Relaxed structures from a DFT study of these cases:
- RuO4 adsorbed on hydroxylated wurtzite ZnO(0001), with 5.6 bridging OH per nm²
- the reaction O-H* + RuO4 → O-RuO3(OH)* on hydroxylated wurtzite ZnO(0001), with 5.6 bridging OH per nm²

They can include metastable forms and reference structures, such as a clean host or a free molecule. Learned potentials proposed many of the starting structures, and made any amorphous part.

A slab (H12O58RuZn48), relaxed in r2SCAN+rVV10 with the first 54 atoms held:
119
Lattice="11.174 0 0 -5.587 9.677 0 0 0 30" pbc="T T F"
H 0.863 1.576 6
H 6.45 1.576 6
H 0.863 4.802 6
H 6.45 4.802 6
H 0.863 8.027 6
H 6.45 8.027 6
O 0.86 1.577 6.964
O 6.447 1.577 6.964
O 3.672 3.197 6.997
O 9.259 3.197 6.997
O 0.86 4.803 6.964
O 6.447 4.803 6.964
O -1.915 6.423 6.997
O 3.672 6.423 6.997
O 0.86 8.028 6.964
O 6.447 8.029 6.964
O -1.915 9.648 6.997
O 3.672 9.648 6.997
Zn 4.475 1.585 7.592
Zn 10.062 1.585 7.592
Zn 1.898 3.19 7.626
Zn 7.486 3.19 7.626
Zn -1.112 4.81 7.592
Zn 4.475 4.81 7.592
Zn -3.688 6.416 7.626
Zn 1.898 6.416 7.626
Zn -1.112 8.036 7.592
Zn 4.475 8.036 7.592
Zn -3.688 9.642 7.626
Zn 1.898 9.642 7.626
O 4.606 1.587 9.586
O 10.193 1.587 9.586
O 1.752 3.179 9.559
O 7.339 3.179 9.559
O -0.981 4.812 9.586
O 4.606 4.812 9.586
O 1.752 6.405 9.559
O 7.339 6.405 9.559
O -0.981 8.038 9.586
O 4.606 8.038 9.586
O -3.836 9.63 9.559
O 1.752 9.63 9.559
Zn 3.638 3.2 10.166
Zn 9.225 3.2 10.166
Zn -1.949 6.425 10.166
Zn 3.638 6.425 10.166
Zn -1.949 9.651 10.166
Zn 3.638 9.651 10.166
Zn 0.864 1.565 10.272
Zn 6.451 1.565 10.272
Zn 0.864 4.791 10.272
Zn 6.451 4.79 10.272
Zn 0.864 8.016 10.272
Zn 6.451 8.016 10.272
O 3.585 3.206 12.126
O 9.186 3.182 12.135
O -2.014 6.422 12.148
O 3.562 6.424 12.113
O 3.612 9.634 12.119
O -1.974 9.667 12.132
O 0.888 1.595 12.226
O 6.473 1.556 12.236
O 0.863 4.781 12.217
O 6.483 4.796 12.246
O 0.862 8.018 12.21
O 6.487 8.032 12.242
Zn 4.556 1.612 12.71
Zn 10.155 1.568 12.707
Zn -1.033 4.808 12.717
Zn 4.545 4.824 12.672
Zn -1.035 8.036 12.713
Zn 4.557 8.011 12.684
Zn 7.385 3.164 12.92
Zn 1.747 6.399 12.93
Zn 1.806 9.596 12.905
Zn -3.785 9.673 12.913
Zn 1.788 3.205 12.977
Zn 7.361 6.416 12.97
O 10.13 1.52 14.637
O -1.105 4.804 14.644
O 4.552 4.889 14.585
O 4.564 7.958 14.606
O -1.078 8.071 14.64
O 4.568 1.692 14.654
O 1.849 0.049 14.915
O 1.684 6.39 14.882
O 1.854 9.555 14.886
O 7.395 3.104 14.963
O 1.823 3.214 14.964
O 7.308 6.424 15.06
Zn 3.753 0.045 15.319
Zn 9.328 3.151 15.325
Zn -1.901 6.441 15.35
Zn 3.586 6.429 15.328
Zn 6.364 1.446 15.388
Zn 3.722 3.306 15.396
Zn 6.307 4.713 15.426
Zn 6.323 8.147 15.428
Zn 3.747 9.56 15.364
Zn 0.707 1.616 15.572
Zn 0.684 8.006 15.638
Zn 0.664 4.805 15.658
O 5.347 0.094 16.666
O -0.292 3.15 16.691
O -0.42 6.457 16.721
O 5.36 9.517 16.674
O 5.119 3.777 16.83
O 4.132 6.398 17.205
H 4.487 5.502 17.357
O 2.193 7.944 17.367
H 5.318 0.059 17.627
H -0.361 3.159 17.649
H 5.392 3.213 17.559
H 5.206 9.267 17.59
O 2.007 5.043 17.658
H -0.539 6.502 17.676
Ru 2.265 6.564 18.407
O 0.797 6.777 19.264
O 3.414 6.582 19.637

A slab (H12O58RuZn48), relaxed in r2SCAN+rVV10 with the first 54 atoms held:
119
Lattice="11.174 0 0 -5.587 9.677 0 0 0 30" pbc="T T F"
H 0.863 1.576 6
H 6.45 1.576 6
H 0.863 4.802 6
H 6.45 4.802 6
H 0.863 8.027 6
H 6.45 8.027 6
O 0.86 1.577 6.964
O 6.447 1.577 6.964
O 3.672 3.197 6.997
O 9.259 3.197 6.997
O 0.86 4.803 6.964
O 6.447 4.803 6.964
O -1.915 6.423 6.997
O 3.672 6.423 6.997
O 0.86 8.028 6.964
O 6.447 8.029 6.964
O -1.915 9.648 6.997
O 3.672 9.648 6.997
Zn 4.475 1.585 7.592
Zn 10.062 1.585 7.592
Zn 1.898 3.19 7.626
Zn 7.486 3.19 7.626
Zn -1.112 4.81 7.592
Zn 4.475 4.81 7.592
Zn -3.688 6.416 7.626
Zn 1.898 6.416 7.626
Zn -1.112 8.036 7.592
Zn 4.475 8.036 7.592
Zn -3.688 9.642 7.626
Zn 1.898 9.642 7.626
O 4.606 1.587 9.586
O 10.193 1.587 9.586
O 1.752 3.179 9.559
O 7.339 3.179 9.559
O -0.981 4.812 9.586
O 4.606 4.812 9.586
O 1.752 6.405 9.559
O 7.339 6.405 9.559
O -0.981 8.038 9.586
O 4.606 8.038 9.586
O -3.836 9.63 9.559
O 1.752 9.63 9.559
Zn 3.638 3.2 10.166
Zn 9.225 3.2 10.166
Zn -1.949 6.425 10.166
Zn 3.638 6.425 10.166
Zn -1.949 9.651 10.166
Zn 3.638 9.651 10.166
Zn 0.864 1.565 10.272
Zn 6.451 1.565 10.272
Zn 0.864 4.791 10.272
Zn 6.451 4.79 10.272
Zn 0.864 8.016 10.272
Zn 6.451 8.016 10.272
O 3.581 3.193 12.123
O 9.171 3.191 12.13
O -2.006 6.418 12.123
O 3.584 6.42 12.13
O -2.008 9.644 12.123
O 3.594 9.644 12.131
O 0.888 1.586 12.22
O 6.471 1.573 12.229
O 0.884 4.807 12.228
O 6.471 4.795 12.228
O 0.884 8.028 12.229
O 6.475 8.016 12.22
Zn 4.552 1.581 12.682
Zn 10.151 1.583 12.696
Zn -1.033 4.809 12.689
Zn 4.554 4.802 12.688
Zn -1.035 8.03 12.682
Zn 4.564 8.028 12.695
Zn -3.824 9.64 12.935
Zn 1.78 3.194 12.965
Zn 7.366 3.185 12.963
Zn 1.779 6.417 12.963
Zn 7.367 6.408 12.966
Zn 1.785 9.639 12.958
O 4.52 1.571 14.603
O 10.16 1.589 14.619
O -1.061 4.815 14.61
O 4.527 4.791 14.609
O -1.067 8.035 14.603
O 4.572 8.017 14.618
O -3.83 9.642 14.907
O 1.8 3.218 14.953
O 7.388 3.175 14.964
O 1.801 6.43 14.963
O 7.387 6.389 14.954
O 1.821 9.641 14.953
Zn 3.706 3.18 15.347
Zn 9.305 3.192 15.316
Zn -1.882 6.427 15.347
Zn 3.718 6.414 15.315
Zn -1.905 9.641 15.294
Zn 3.741 9.641 15.302
Zn 0.706 1.601 15.643
Zn 6.256 1.563 15.579
Zn 0.671 4.815 15.577
Zn 6.258 4.791 15.578
Zn 0.669 8.043 15.579
Zn 6.291 8.006 15.643
O -0.31 3.211 16.698
O 5.286 3.176 16.692
O -0.301 6.431 16.692
O 5.277 6.394 16.699
O -0.282 9.642 16.678
O 5.238 9.638 16.732
O 2.267 1.352 17.338
O -3.306 8.264 17.333
H 5.144 3.14 17.642
H -0.442 6.466 17.642
H -0.379 9.642 17.636
H -0.415 3.205 17.653
H 5.171 6.398 17.654
H 5 9.632 17.665
Ru -3.334 9.644 18.359
O -1.925 9.65 19.307
O -4.676 9.636 19.394

A slab (H12O58RuZn48), relaxed in r2SCAN+rVV10 with the first 54 atoms held:
119
Lattice="11.174 0 0 -5.587 9.677 0 0 0 30" pbc="T T F"
H 0.863 1.576 6
H 6.45 1.576 6
H 0.863 4.802 6
H 6.45 4.802 6
H 0.863 8.027 6
H 6.45 8.027 6
O 0.86 1.577 6.964
O 6.447 1.577 6.964
O 3.672 3.197 6.997
O 9.259 3.197 6.997
O 0.86 4.803 6.964
O 6.447 4.803 6.964
O -1.915 6.423 6.997
O 3.672 6.423 6.997
O 0.86 8.028 6.964
O 6.447 8.029 6.964
O -1.915 9.648 6.997
O 3.672 9.648 6.997
Zn 4.475 1.585 7.592
Zn 10.062 1.585 7.592
Zn 1.898 3.19 7.626
Zn 7.486 3.19 7.626
Zn -1.112 4.81 7.592
Zn 4.475 4.81 7.592
Zn -3.688 6.416 7.626
Zn 1.898 6.416 7.626
Zn -1.112 8.036 7.592
Zn 4.475 8.036 7.592
Zn -3.688 9.642 7.626
Zn 1.898 9.642 7.626
O 4.606 1.587 9.586
O 10.193 1.587 9.586
O 1.752 3.179 9.559
O 7.339 3.179 9.559
O -0.981 4.812 9.586
O 4.606 4.812 9.586
O 1.752 6.405 9.559
O 7.339 6.405 9.559
O -0.981 8.038 9.586
O 4.606 8.038 9.586
O -3.836 9.63 9.559
O 1.752 9.63 9.559
Zn 3.638 3.2 10.166
Zn 9.225 3.2 10.166
Zn -1.949 6.425 10.166
Zn 3.638 6.425 10.166
Zn -1.949 9.651 10.166
Zn 3.638 9.651 10.166
Zn 0.864 1.565 10.272
Zn 6.451 1.565 10.272
Zn 0.864 4.791 10.272
Zn 6.451 4.79 10.272
Zn 0.864 8.016 10.272
Zn 6.451 8.016 10.272
O 9.203 0.007 12.143
O 3.596 3.166 12.129
O -2.01 6.382 12.119
O 3.575 6.422 12.131
O -1.984 9.615 12.119
O 0.89 1.547 12.237
O 6.458 1.585 12.219
O 9.203 3.206 12.15
O 0.887 4.809 12.247
O 6.431 4.818 12.208
O 6.461 8.022 12.217
O 0.902 8.055 12.231
Zn 4.549 1.548 12.713
Zn 4.53 4.801 12.702
Zn -1.031 7.992 12.673
Zn 4.554 8.036 12.684
Zn 10.169 1.604 12.759
Zn -1.02 4.827 12.77
Zn 7.393 0 12.924
Zn 1.788 3.171 12.914
Zn 7.355 3.218 12.868
Zn 7.359 6.41 12.94
Zn -3.778 9.602 12.94
Zn 1.778 6.437 12.953
O 4.533 1.464 14.645
O 4.436 4.768 14.627
O -1.016 7.867 14.576
O 4.491 8.043 14.605
O 10.198 1.679 14.728
O -0.993 4.829 14.721
O 7.333 3.262 14.841
O 7.431 0.094 14.94
O 1.805 3.119 14.909
O 7.303 6.384 14.901
O -3.716 9.53 14.929
O 1.765 6.497 14.987
Zn 9.209 3.26 15.248
Zn 3.718 3.101 15.333
Zn 3.695 6.424 15.344
Zn 9.343 0.009 15.352
Zn 0.738 8.153 15.433
Zn -1.807 9.482 15.38
Zn 0.832 1.423 15.524
Zn 6.306 1.66 15.488
Zn 0.848 4.771 15.485
Zn -1.982 6.401 15.457
Zn 6.205 4.809 15.558
Zn 6.246 7.968 15.579
O 5.331 3.099 16.656
O 5.249 6.37 16.691
O 5.322 9.549 16.658
O -0.324 9.274 16.751
O -1.799 3.346 17.297
O -1.525 6.657 17.305
O 0.992 2.35 17.431
O 0.4 4.756 17.37
H -0.648 8.649 17.419
H -0.263 5.487 17.493
H 5.236 2.994 17.607
H 5.114 6.373 17.643
H 5.205 9.663 17.61
H -2.204 6.394 17.932
Ru -0.396 2.977 18.266
O 10.244 1.477 18.91
O -0.226 3.891 19.669

A slab (H12O58RuZn48), relaxed in r2SCAN+rVV10 with the first 54 atoms held:
119
Lattice="11.174 0 0 -5.587 9.677 0 0 0 30" pbc="T T F"
H 0.863 1.576 6
H 6.45 1.576 6
H 0.863 4.802 6
H 6.45 4.802 6
H 0.863 8.027 6
H 6.45 8.027 6
O 0.86 1.577 6.964
O 6.447 1.577 6.964
O 3.672 3.197 6.997
O 9.259 3.197 6.997
O 0.86 4.803 6.964
O 6.447 4.803 6.964
O -1.915 6.423 6.997
O 3.672 6.423 6.997
O 0.86 8.028 6.964
O 6.447 8.029 6.964
O -1.915 9.648 6.997
O 3.672 9.648 6.997
Zn 4.475 1.585 7.592
Zn 10.062 1.585 7.592
Zn 1.898 3.19 7.626
Zn 7.486 3.19 7.626
Zn -1.112 4.81 7.592
Zn 4.475 4.81 7.592
Zn -3.688 6.416 7.626
Zn 1.898 6.416 7.626
Zn -1.112 8.036 7.592
Zn 4.475 8.036 7.592
Zn -3.688 9.642 7.626
Zn 1.898 9.642 7.626
O 4.606 1.587 9.586
O 10.193 1.587 9.586
O 1.752 3.179 9.559
O 7.339 3.179 9.559
O -0.981 4.812 9.586
O 4.606 4.812 9.586
O 1.752 6.405 9.559
O 7.339 6.405 9.559
O -0.981 8.038 9.586
O 4.606 8.038 9.586
O -3.836 9.63 9.559
O 1.752 9.63 9.559
Zn 3.638 3.2 10.166
Zn 9.225 3.2 10.166
Zn -1.949 6.425 10.166
Zn 3.638 6.425 10.166
Zn -1.949 9.651 10.166
Zn 3.638 9.651 10.166
Zn 0.864 1.565 10.272
Zn 6.451 1.565 10.272
Zn 0.864 4.791 10.272
Zn 6.451 4.79 10.272
Zn 0.864 8.016 10.272
Zn 6.451 8.016 10.272
O 3.581 3.193 12.123
O 9.171 3.195 12.13
O -1.994 6.419 12.131
O 3.58 6.419 12.123
O -2.003 9.644 12.13
O 3.58 9.645 12.123
O 0.884 1.569 12.228
O 6.471 1.58 12.228
O 0.888 4.79 12.22
O 6.471 4.802 12.229
O 0.888 8.036 12.22
O 6.471 8.023 12.229
Zn 4.554 1.584 12.689
Zn 10.141 1.577 12.688
Zn -1.023 4.803 12.695
Zn 4.552 4.805 12.683
Zn -1.023 8.036 12.695
Zn 4.552 8.033 12.682
Zn 1.764 6.413 12.936
Zn 1.78 3.181 12.965
Zn 7.366 3.19 12.963
Zn 7.372 6.413 12.958
Zn -3.808 9.636 12.962
Zn 1.779 9.644 12.966
O 4.527 1.595 14.61
O 10.113 1.57 14.61
O -1.016 4.796 14.618
O 4.52 4.814 14.604
O -1.017 8.045 14.617
O 4.521 8.026 14.603
O 1.758 6.416 14.907
O 1.799 3.16 14.953
O 7.388 3.203 14.964
O 7.408 6.414 14.954
O -3.786 9.625 14.963
O 1.799 9.666 14.955
Zn 3.704 3.206 15.348
Zn 9.305 3.192 15.316
Zn -1.846 6.42 15.301
Zn 3.682 6.42 15.296
Zn -1.869 9.649 15.315
Zn 3.706 9.634 15.346
Zn 0.671 1.565 15.577
Zn 6.258 1.59 15.579
Zn 0.705 4.78 15.64
Zn 6.256 4.818 15.58
Zn 6.257 8.015 15.579
Zn 0.702 8.052 15.642
O -0.311 3.178 16.699
O 5.285 3.212 16.693
O -0.344 6.426 16.728
O 5.306 6.422 16.68
O 5.287 9.635 16.692
O -0.31 9.67 16.698
O 2.284 5.028 17.33
O 2.291 7.792 17.346
H 5.144 3.254 17.643
H 5.213 6.425 17.638
H 5.146 9.606 17.642
H -0.418 3.189 17.654
H -0.577 6.437 17.662
H -0.414 9.671 17.654
Ru 2.262 6.405 18.361
O 3.664 6.403 19.319
O 0.91 6.39 19.384

A slab (H12O58RuZn48), relaxed in r2SCAN+rVV10 with the first 54 atoms held:
119
Lattice="11.174 0 0 -5.587 9.677 0 0 0 30" pbc="T T F"
H 0.863 1.576 6
H 6.45 1.576 6
H 0.863 4.802 6
H 6.45 4.802 6
H 0.863 8.027 6
H 6.45 8.027 6
O 0.86 1.577 6.964
O 6.447 1.577 6.964
O 3.672 3.197 6.997
O 9.259 3.197 6.997
O 0.86 4.803 6.964
O 6.447 4.803 6.964
O -1.915 6.423 6.997
O 3.672 6.423 6.997
O 0.86 8.028 6.964
O 6.447 8.029 6.964
O -1.915 9.648 6.997
O 3.672 9.648 6.997
Zn 4.475 1.585 7.592
Zn 10.062 1.585 7.592
Zn 1.898 3.19 7.626
Zn 7.486 3.19 7.626
Zn -1.112 4.81 7.592
Zn 4.475 4.81 7.592
Zn -3.688 6.416 7.626
Zn 1.898 6.416 7.626
Zn -1.112 8.036 7.592
Zn 4.475 8.036 7.592
Zn -3.688 9.642 7.626
Zn 1.898 9.642 7.626
O 4.606 1.587 9.586
O 10.193 1.587 9.586
O 1.752 3.179 9.559
O 7.339 3.179 9.559
O -0.981 4.812 9.586
O 4.606 4.812 9.586
O 1.752 6.405 9.559
O 7.339 6.405 9.559
O -0.981 8.038 9.586
O 4.606 8.038 9.586
O -3.836 9.63 9.559
O 1.752 9.63 9.559
Zn 3.638 3.2 10.166
Zn 9.225 3.2 10.166
Zn -1.949 6.425 10.166
Zn 3.638 6.425 10.166
Zn -1.949 9.651 10.166
Zn 3.638 9.651 10.166
Zn 0.864 1.565 10.272
Zn 6.451 1.565 10.272
Zn 0.864 4.791 10.272
Zn 6.451 4.79 10.272
Zn 0.864 8.016 10.272
Zn 6.451 8.016 10.272
O 3.618 -0.001 12.129
O 3.587 3.213 12.124
O 9.172 3.178 12.136
O -2.002 6.432 12.136
O 3.586 6.397 12.124
O 3.618 9.612 12.129
O 0.871 1.586 12.215
O 6.481 1.551 12.239
O 0.847 4.801 12.211
O 0.871 8.014 12.215
O 6.481 8.05 12.239
O 6.482 4.8 12.254
Zn 4.561 1.622 12.716
Zn 10.143 1.565 12.704
Zn -1.05 4.805 12.706
Zn 4.554 4.806 12.742
Zn -1.031 8.046 12.703
Zn 4.561 7.989 12.715
Zn 1.811 0.006 12.911
Zn 1.772 3.205 12.923
Zn 7.373 3.166 12.939
Zn 1.772 6.397 12.925
Zn 7.373 6.435 12.94
Zn 1.811 9.595 12.91
O 10.099 1.514 14.634
O 4.58 1.719 14.649
O -1.157 4.803 14.634
O 4.579 7.888 14.647
O -1.076 8.092 14.633
O 4.589 4.804 14.674
O 1.866 0.084 14.907
O 1.726 3.227 14.881
O 1.726 6.379 14.883
O 1.868 9.521 14.906
O 7.365 3.106 14.986
O 7.364 6.498 14.987
Zn 3.772 0.077 15.336
Zn 9.302 3.143 15.35
Zn 3.773 9.529 15.337
Zn 6.365 1.431 15.412
Zn 3.623 3.263 15.412
Zn 6.387 4.802 15.416
Zn 3.623 6.345 15.412
Zn -1.873 6.464 15.35
Zn 6.363 8.174 15.414
Zn 0.686 1.626 15.555
Zn 0.631 4.803 15.554
Zn 0.685 7.981 15.557
O 5.379 0.085 16.659
O -0.295 3.163 16.689
O -0.297 6.444 16.69
O 5.376 9.517 16.66
O 3.861 3.298 17.329
O 5.998 4.796 17.307
O 3.871 6.312 17.328
H 5.262 0.304 17.589
H -0.41 3.15 17.643
H -0.413 6.456 17.644
H 5.257 9.292 17.589
H 3.022 3.189 17.79
H 3.035 6.429 17.793
Ru 4.851 4.801 18.684
O 3.219 4.806 19.238
O 5.471 3.459 19.511
O 5.479 6.139 19.509

A slab (H12O58RuZn48), relaxed in r2SCAN+rVV10 with the first 54 atoms held:
119
Lattice="11.174 0 0 -5.587 9.677 0 0 0 30" pbc="T T F"
H 0.863 1.576 6
H 6.45 1.576 6
H 0.863 4.802 6
H 6.45 4.802 6
H 0.863 8.027 6
H 6.45 8.027 6
O 0.86 1.577 6.964
O 6.447 1.577 6.964
O 3.672 3.197 6.997
O 9.259 3.197 6.997
O 0.86 4.803 6.964
O 6.447 4.803 6.964
O -1.915 6.423 6.997
O 3.672 6.423 6.997
O 0.86 8.028 6.964
O 6.447 8.029 6.964
O -1.915 9.648 6.997
O 3.672 9.648 6.997
Zn 4.475 1.585 7.592
Zn 10.062 1.585 7.592
Zn 1.898 3.19 7.626
Zn 7.486 3.19 7.626
Zn -1.112 4.81 7.592
Zn 4.475 4.81 7.592
Zn -3.688 6.416 7.626
Zn 1.898 6.416 7.626
Zn -1.112 8.036 7.592
Zn 4.475 8.036 7.592
Zn -3.688 9.642 7.626
Zn 1.898 9.642 7.626
O 4.606 1.587 9.586
O 10.193 1.587 9.586
O 1.752 3.179 9.559
O 7.339 3.179 9.559
O -0.981 4.812 9.586
O 4.606 4.812 9.586
O 1.752 6.405 9.559
O 7.339 6.405 9.559
O -0.981 8.038 9.586
O 4.606 8.038 9.586
O -3.836 9.63 9.559
O 1.752 9.63 9.559
Zn 3.638 3.2 10.166
Zn 9.225 3.2 10.166
Zn -1.949 6.425 10.166
Zn 3.638 6.425 10.166
Zn -1.949 9.651 10.166
Zn 3.638 9.651 10.166
Zn 0.864 1.565 10.272
Zn 6.451 1.565 10.272
Zn 0.864 4.791 10.272
Zn 6.451 4.79 10.272
Zn 0.864 8.016 10.272
Zn 6.451 8.016 10.272
O 3.631 3.2 12.119
O 9.189 3.168 12.123
O -1.987 6.383 12.135
O -1.995 9.65 12.136
O 3.596 9.651 12.136
O 0.907 1.587 12.227
O 6.466 1.59 12.2
O 0.868 4.819 12.229
O 6.475 4.798 12.212
O 3.6 6.467 12.154
O 0.853 7.989 12.208
O 6.445 8.018 12.251
Zn 4.579 1.581 12.737
Zn 10.161 1.581 12.723
Zn 4.568 4.832 12.684
Zn -1.046 8.017 12.698
Zn -1.037 4.763 12.761
Zn 4.545 8.072 12.808
Zn 1.822 3.224 12.885
Zn 7.382 3.185 12.949
Zn 7.379 6.395 12.927
Zn -3.805 9.633 12.926
Zn 1.742 9.628 12.864
Zn 1.786 6.417 12.97
O 10.267 1.522 14.648
O 4.548 4.871 14.603
O -1.139 8.002 14.619
O 4.593 1.579 14.656
O -1.08 4.668 14.691
O 4.522 8.184 14.789
O 1.658 9.554 14.79
O 7.388 3.215 14.887
O 1.914 3.29 14.855
O 7.405 6.373 14.924
O -3.814 9.624 14.934
O 1.805 6.417 14.968
Zn 9.099 0.097 15.32
Zn 3.805 3.215 15.331
Zn -1.86 6.335 15.315
Zn -1.851 9.671 15.348
Zn 0.879 1.712 15.415
Zn 3.717 6.464 15.356
Zn 9.279 3.023 15.531
Zn 6.35 7.946 15.525
Zn 0.696 4.79 15.588
Zn 6.294 4.768 15.552
Zn 0.629 8.014 15.556
Zn 6.4 1.553 15.725
O 8.392 1.442 16.714
O -0.071 3.123 16.711
O 5.34 3.228 16.702
O -0.3 6.39 16.686
O 5.296 6.397 16.678
O -0.287 9.586 16.717
O 2.417 1.402 17.149
H 5.184 3.306 17.647
H -0.429 6.424 17.638
H 5.26 6.532 17.629
O -4.489 8.7 17.574
H 8.563 1.367 17.657
H -0.053 3.057 17.671
H -0.443 9.525 17.665
Ru 1.895 0.322 18.391
O -2.335 9.413 19.223
O 0.801 1.137 19.398

A slab (H12O54Zn48), relaxed in r2SCAN+rVV10 with the first 54 atoms held:
114
Lattice="11.174 0 0 -5.587 9.677 0 0 0 30" pbc="T T F"
H 0.863 1.576 6
H 6.45 1.576 6
H 0.863 4.802 6
H 6.45 4.802 6
H 0.863 8.027 6
H 6.45 8.027 6
O 0.86 1.577 6.964
O 6.447 1.577 6.964
O 3.672 3.197 6.997
O 9.259 3.197 6.997
O 0.86 4.803 6.964
O 6.447 4.803 6.964
O -1.915 6.423 6.997
O 3.672 6.423 6.997
O 0.86 8.028 6.964
O 6.447 8.029 6.964
O -1.915 9.648 6.997
O 3.672 9.648 6.997
Zn 4.475 1.585 7.592
Zn 10.062 1.585 7.592
Zn 1.898 3.19 7.626
Zn 7.486 3.19 7.626
Zn -1.112 4.81 7.592
Zn 4.475 4.81 7.592
Zn -3.688 6.416 7.626
Zn 1.898 6.416 7.626
Zn -1.112 8.036 7.592
Zn 4.475 8.036 7.592
Zn -3.688 9.642 7.626
Zn 1.898 9.642 7.626
O 4.606 1.587 9.586
O 10.193 1.587 9.586
O 1.752 3.179 9.559
O 7.339 3.179 9.559
O -0.981 4.812 9.586
O 4.606 4.812 9.586
O 1.752 6.405 9.559
O 7.339 6.405 9.559
O -0.981 8.038 9.586
O 4.606 8.038 9.586
O -3.836 9.63 9.559
O 1.752 9.63 9.559
Zn 3.638 3.2 10.166
Zn 9.225 3.2 10.166
Zn -1.949 6.425 10.166
Zn 3.638 6.425 10.166
Zn -1.949 9.651 10.166
Zn 3.638 9.651 10.166
Zn 0.864 1.565 10.272
Zn 6.451 1.565 10.272
Zn 0.864 4.791 10.272
Zn 6.451 4.79 10.272
Zn 0.864 8.016 10.272
Zn 6.451 8.016 10.272
O 3.598 3.163 12.142
O 9.197 3.206 12.117
O -2.035 6.418 12.092
O 3.563 6.418 12.149
O -1.977 9.631 12.117
O 3.599 9.674 12.142
O 0.889 1.548 12.24
O 6.476 1.602 12.239
O 0.909 4.793 12.239
O 6.438 4.797 12.218
O 0.909 8.034 12.24
O 6.438 8.029 12.218
Zn 4.564 1.551 12.723
Zn 10.15 1.61 12.724
Zn -1.03 4.838 12.665
Zn 4.536 4.801 12.704
Zn -1.03 7.998 12.665
Zn 4.536 8.035 12.704
Zn 1.791 3.161 12.932
Zn 7.404 3.229 12.929
Zn 7.348 6.413 12.921
Zn -3.771 9.597 12.926
Zn 1.791 9.667 12.932
Zn 1.762 6.413 12.991
O 4.452 4.772 14.639
O -1.026 4.929 14.558
O -1.027 7.902 14.558
O 4.451 8.061 14.639
O 4.566 1.467 14.668
O 10.153 1.69 14.669
O 7.46 3.295 14.917
O 7.269 6.415 14.877
O -3.715 9.534 14.915
O 7.391 0.07 14.968
O 1.805 3.083 14.968
O 1.721 6.415 15.073
Zn 9.32 0.053 15.329
Zn 3.733 3.103 15.329
Zn 0.778 1.433 15.43
Zn 6.364 1.72 15.433
Zn -1.802 3.341 15.408
Zn -2 6.416 15.402
Zn 3.677 6.416 15.357
Zn -1.802 9.493 15.403
Zn 0.702 4.704 15.473
Zn 0.702 8.125 15.47
Zn 6.235 4.829 15.551
Zn 6.235 8.001 15.551
O 10.949 0.033 16.653
O 5.361 3.122 16.653
O 5.25 6.416 16.702
O -0.427 9.105 16.846
O -0.431 3.734 16.851
H -0.804 4.489 17.345
O -1.571 6.406 17.274
H -0.796 8.361 17.357
H 10.88 0.153 17.605
H 5.29 3.005 17.605
H 5.126 6.416 17.655
H -2.337 6.405 17.854

A slab (H12O58RuZn48), relaxed in r2SCAN+rVV10 with the first 54 atoms held:
119
Lattice="11.174 0 0 -5.587 9.677 0 0 0 30" pbc="T T F"
H 0.863 1.576 6
H 6.45 1.576 6
H 0.863 4.802 6
H 6.45 4.802 6
H 0.863 8.027 6
H 6.45 8.027 6
O 0.86 1.577 6.964
O 6.447 1.577 6.964
O 3.672 3.197 6.997
O 9.259 3.197 6.997
O 0.86 4.803 6.964
O 6.447 4.803 6.964
O -1.915 6.423 6.997
O 3.672 6.423 6.997
O 0.86 8.028 6.964
O 6.447 8.029 6.964
O -1.915 9.648 6.997
O 3.672 9.648 6.997
Zn 4.475 1.585 7.592
Zn 10.062 1.585 7.592
Zn 1.898 3.19 7.626
Zn 7.486 3.19 7.626
Zn -1.112 4.81 7.592
Zn 4.475 4.81 7.592
Zn -3.688 6.416 7.626
Zn 1.898 6.416 7.626
Zn -1.112 8.036 7.592
Zn 4.475 8.036 7.592
Zn -3.688 9.642 7.626
Zn 1.898 9.642 7.626
O 4.606 1.587 9.586
O 10.193 1.587 9.586
O 1.752 3.179 9.559
O 7.339 3.179 9.559
O -0.981 4.812 9.586
O 4.606 4.812 9.586
O 1.752 6.405 9.559
O 7.339 6.405 9.559
O -0.981 8.038 9.586
O 4.606 8.038 9.586
O -3.836 9.63 9.559
O 1.752 9.63 9.559
Zn 3.638 3.2 10.166
Zn 9.225 3.2 10.166
Zn -1.949 6.425 10.166
Zn 3.638 6.425 10.166
Zn -1.949 9.651 10.166
Zn 3.638 9.651 10.166
Zn 0.864 1.565 10.272
Zn 6.451 1.565 10.272
Zn 0.864 4.791 10.272
Zn 6.451 4.79 10.272
Zn 0.864 8.016 10.272
Zn 6.451 8.016 10.272
O 3.625 3.184 12.144
O 9.198 3.219 12.124
O -1.974 6.409 12.147
O 3.601 6.395 12.11
O -2.013 9.628 12.143
O 3.61 9.618 12.118
O 0.877 1.558 12.204
O 6.468 1.629 12.23
O 0.889 4.761 12.236
O 6.442 4.838 12.234
O 6.444 8.004 12.225
O 0.877 8.063 12.239
Zn 4.554 1.555 12.71
Zn 10.141 1.58 12.67
Zn -1.04 8.027 12.727
Zn 4.543 7.994 12.75
Zn -1.016 4.807 12.76
Zn 4.544 4.815 12.789
Zn 7.401 0.024 12.873
Zn 1.813 3.127 12.915
Zn 7.397 3.257 12.908
Zn 1.802 6.408 12.858
Zn -3.852 9.619 12.93
Zn 7.383 6.426 12.963
O 10.065 1.554 14.566
O 4.563 1.46 14.66
O -0.963 4.807 14.718
O 4.459 4.806 14.726
O 4.435 7.938 14.668
O -1.004 8.041 14.689
O 1.737 6.421 14.821
O 7.391 0.139 14.892
O 1.844 3.02 14.918
O 7.44 3.347 14.897
O -3.723 6.45 14.942
O -3.908 9.595 14.905
Zn 0.867 8.143 15.234
Zn 0.89 4.675 15.301
Zn -2.029 9.6 15.275
Zn 3.724 9.622 15.341
Zn 6.369 1.761 15.388
Zn 3.75 3.112 15.37
Zn 9.328 3.171 15.411
Zn -1.829 6.411 15.413
Zn 0.583 1.509 15.631
Zn 6.277 4.867 15.586
Zn 3.627 6.407 15.61
Zn 6.219 7.976 15.601
O 5.373 3.043 16.674
O 5.453 6.363 16.742
O 5.254 9.528 16.697
O -0.592 2.705 16.854
O -0.87 6.417 17.233
O 0.691 8.307 17.215
O 1.073 4.852 17.285
O -1.612 9.439 17.299
H -0.228 3.417 17.395
O 2.594 6.791 17.429
H -0.724 8.939 17.35
H 10.666 0.014 17.628
H 5.28 2.88 17.617
H 5.332 6.368 17.695
Ru 0.857 6.557 17.802
H -2.231 8.916 17.82
O 0.745 6.583 19.475
